Relaxed structures from a DFT study of a free-standing (110) film of 3 cation layers cut from α-PbO2-type (Pbcn) SnO2; indexed on a 4.7 × 5.7 × 5.2 Å cell, bare

They can include metastable forms, forms that only their symmetry keeps from distorting, and reference structures, such as a clean host or a free molecule. Many lattices were held, and may come from another functional. Learned potentials proposed many of the starting structures, and made any amorphous part.

A film (24 O and 12 Sn atoms), relaxed in r2SCAN+rVV10:
36
Lattice="5.2296 0 0 0 7.4267 0 0 0 23.7" pbc="T T F"
O 0.301 0.027 6.987
O 2.319 3.74 6.987
O 4.84 2.813 7.679
O 3.009 6.527 7.679
Sn 4.004 0.961 7.768
Sn 3.845 4.675 7.768
O 2.231 1.404 8.605
O 0.389 5.118 8.605
Sn 1.339 3.239 8.709
Sn 1.281 6.952 8.708
O 4.848 0.458 9.548
O 3.001 4.172 9.548
O 0.423 3.016 10.565
O 2.196 6.73 10.565
Sn 3.912 0.189 11.317
Sn 3.937 3.902 11.317
O 3.033 2.011 11.381
O 4.816 5.724 11.38
O 0.418 0.636 12.319
O 2.202 4.349 12.319
Sn 1.297 2.458 12.384
Sn 1.322 6.171 12.383
O 4.811 3.344 13.135
O 3.038 7.057 13.135
O 2.234 2.188 14.152
O 0.386 5.902 14.152
Sn 3.896 3.122 14.991
Sn 3.954 6.836 14.991
O 4.846 1.243 15.094
O 3.004 4.956 15.095
Sn 1.39 1.686 15.932
Sn 1.23 5.399 15.932
O 0.395 3.548 16.021
O 2.225 7.261 16.021
O 2.916 2.621 16.713
O 4.934 6.334 16.713
